Relaxed surfaces of MnCo3Si4 (R3)

Miller indices refer to the conventional cell with roughly a = 6.3 Å, c = 7.7 Å. A slab's termination, or an adsorbate's site, needn't be the most stable one. Unless it was free, the lattice is the bulk crystal's, which may come from another functional.

A (01-12) slab (9 Co, 3 Mn and 12 Si atoms, net moment 11.5 μB), relaxed in r2SCAN with the first 12 atoms held:
24
Lattice="4.4205 0 0 0 6.2616 0 0 0 23.257" pbc="T T F"
Si 0.984 1.046 5.742
Si 4.321 5.283 6.396
Co 3.134 0.919 6.551
Mn 4.396 3.021 7.043
Co 2.069 4.729 7.197
Si 2.227 2.572 7.95
Co 0.929 0.716 8.061
Si 3.065 0 8.626
Si 0.818 4.682 9.011
Si 0.027 2.138 9.567
Co 3.113 3.989 9.615
Co 2.153 1.595 10.29
Mn 4.359 6.247 10.471
Co 0.868 3.794 11.172
Si 2.207 5.678 11.162
Si 3.027 3.167 11.794
Si 0.803 1.571 12.091
Co 3.09 0.957 12.627
Si 0 5.335 12.759
Co 2.172 4.688 13.385
Mn 4.371 3.163 13.881
Co 0.886 0.707 14.16
Si 2.211 2.512 14.393
Si 3.083 0.104 14.754

A (01-12) slab (9 Co, 3 Mn and 12 Si atoms, net moment 11.5 μB), relaxed in r2SCAN with the first 12 atoms held:
24
Lattice="4.4205 0 0 0 6.2616 0 0 0 23.257" pbc="T T F"
Si 3.095 0.072 6.002
Si 2.212 2.492 6.374
Co 0.896 0.677 6.581
Mn 4.371 3.168 6.88
Co 2.193 4.666 7.386
Si 0.017 5.32 8.016
Co 3.095 0.941 8.125
Si 0.804 1.551 8.626
Si 3.05 3.131 9.011
Co 0.938 3.808 9.611
Si 2.211 5.703 9.615
Mn 4.361 0 10.288
Co 2.155 1.605 10.509
Si 0.022 2.134 11.132
Co 3.168 3.976 11.199
Si 0.858 4.734 11.723
Si 3.065 0.007 12.152
Co 0.924 0.734 12.696
Si 2.227 2.578 12.822
Co 2.071 4.741 13.566
Mn 4.397 3.049 13.684
Co 3.135 0.935 14.217
Si 4.329 5.303 14.359
Si 0.978 1.087 15.011

A (01-12) slab with H2O added as an adsorbate (18 Co, 2 H, 6 Mn, 1 O and 24 Si atoms, net moment 23.4 μB), relaxed in r2SCAN with the first 24 atoms held:
51
Lattice="4.4205 6.2616 0 -4.4205 6.2616 0 0 0 23.257" pbc="T T F"
Si -3.437 7.308 5.742
Si 0.984 7.308 5.742
Si -0.099 5.283 6.396
Si -0.099 11.544 6.396
Co -1.286 7.181 6.551
Co 3.134 7.181 6.551
Mn -0.025 3.021 7.043
Mn -0.025 9.283 7.043
Co -2.352 4.729 7.197
Co 2.069 4.729 7.197
Si -2.194 8.833 7.95
Si 2.227 8.833 7.95
Co -3.491 6.978 8.061
Co 0.929 6.978 8.061
Si -1.356 6.262 8.626
Si 3.065 6.262 8.626
Si 0.818 4.682 9.011
Si 0.818 10.944 9.011
Si 0.027 2.138 9.567
Co -1.308 3.989 9.615
Si 0.027 8.399 9.567
Co -1.308 10.251 9.615
Co -2.267 7.857 10.29
Co 2.153 7.857 10.29
Mn -0.062 6.246 10.471
Mn 4.351 6.251 10.465
Si -2.217 5.673 11.146
Co 0.867 10.055 11.14
Co 0.885 3.79 11.186
Si 2.199 5.682 11.161
Si -1.385 3.175 11.793
Si -1.33 9.409 11.85
Si 0.799 1.561 12.08
Si 0.754 7.885 12.106
Co -1.343 7.189 12.619
Co 3.081 7.228 12.628
Si -0.014 11.554 12.699
Si 0.011 5.306 12.771
Co -2.254 4.699 13.364
Co 2.216 4.678 13.385
Mn -0.035 3.088 13.958
Co -3.506 6.95 14.159
Co 0.87 6.957 14.167
Si -2.017 8.767 14.276
Si 2.063 8.841 14.252
Si -1.325 6.332 14.756
Si 3.065 6.425 14.757
Mn -0.049 10.262 14.882
H -3.462 5.207 16.889
O 0.576 10.578 16.931
H 1.307 9.99 17.161

A (01-12) slab (18 Co, 6 Mn and 24 Si atoms, net moment 23.2 μB), relaxed in r2SCAN with the first 24 atoms held:
48
Lattice="4.4205 6.2616 0 -4.4205 6.2616 0 0 0 23.257" pbc="T T F"
Si -3.437 7.308 5.742
Si 0.984 7.308 5.742
Si -0.099 5.283 6.396
Si -0.099 11.544 6.396
Co -1.286 7.181 6.551
Co 3.134 7.181 6.551
Mn -0.025 3.021 7.043
Mn -0.025 9.283 7.043
Co -2.352 4.729 7.197
Co 2.069 4.729 7.197
Si -2.194 8.833 7.95
Si 2.227 8.833 7.95
Co -3.491 6.978 8.061
Co 0.929 6.978 8.061
Si -1.356 6.262 8.626
Si 3.065 6.262 8.626
Si 0.818 4.682 9.011
Si 0.818 10.944 9.011
Si 0.027 2.138 9.567
Co -1.308 3.989 9.615
Si 0.027 8.399 9.567
Co -1.308 10.251 9.615
Co -2.267 7.857 10.29
Co 2.153 7.857 10.29
Mn -0.06 6.247 10.469
Mn 4.352 6.251 10.462
Si -2.214 5.672 11.144
Co 0.866 10.056 11.143
Co 0.883 3.789 11.184
Si 2.2 5.682 11.161
Si -1.388 3.175 11.796
Si -1.333 9.408 11.852
Si 0.798 1.563 12.08
Si 0.761 7.885 12.113
Co -1.341 7.186 12.612
Co 3.076 7.228 12.631
Si -0.009 11.581 12.681
Si 0.013 5.313 12.768
Co -2.255 4.691 13.374
Co 2.207 4.671 13.383
Mn -0.032 3.104 13.943
Co -3.511 6.941 14.148
Co 0.871 6.963 14.172
Si -2.052 8.741 14.292
Si 2.117 8.813 14.304
Mn -0.023 10.09 14.686
Si -1.327 6.325 14.751
Si 3.083 6.372 14.752

A (01-12) slab with NH3 added as an adsorbate (18 Co, 3 H, 6 Mn, 1 N and 24 Si atoms, net moment 23.6 μB), relaxed in r2SCAN with the first 24 atoms held:
52
Lattice="4.4205 6.2616 0 -4.4205 6.2616 0 0 0 23.257" pbc="T T F"
Si -3.437 7.308 5.742
Si 0.984 7.308 5.742
Si -0.099 5.283 6.396
Si -0.099 11.544 6.396
Co -1.286 7.181 6.551
Co 3.134 7.181 6.551
Mn -0.025 3.021 7.043
Mn -0.025 9.283 7.043
Co -2.352 4.729 7.197
Co 2.069 4.729 7.197
Si -2.194 8.833 7.95
Si 2.227 8.833 7.95
Co -3.491 6.978 8.061
Co 0.929 6.978 8.061
Si -1.356 6.262 8.626
Si 3.065 6.262 8.626
Si 0.818 4.682 9.011
Si 0.818 10.944 9.011
Si 0.027 2.138 9.567
Co -1.308 3.989 9.615
Si 0.027 8.399 9.567
Co -1.308 10.251 9.615
Co -2.267 7.857 10.29
Co 2.153 7.857 10.29
Mn 4.357 6.246 10.471
Mn -0.07 6.252 10.466
Co 0.869 3.793 11.139
Si 2.204 5.673 11.148
Si -2.223 5.684 11.162
Co 0.885 10.051 11.185
Si -1.328 3.147 11.846
Si -1.385 9.437 11.794
Si 0.753 1.621 12.105
Si 0.799 7.821 12.082
Co -1.339 7.229 12.632
Co 3.078 7.191 12.62
Si -0.017 5.288 12.694
Si 0.006 11.565 12.771
Co -2.207 4.68 13.378
Co 2.164 4.702 13.371
Mn -0.04 9.344 13.959
Co -3.545 6.947 14.165
Co 0.916 6.947 14.162
Si -2.379 8.851 14.248
Si 2.406 8.779 14.256
Si 3.097 6.342 14.762
Si -1.365 6.433 14.767
Mn -0.045 4.097 14.905
H 0.2 2.595 17.019
N 0.139 3.609 16.988
H 0.98 3.991 17.408
H -0.656 3.9 17.545
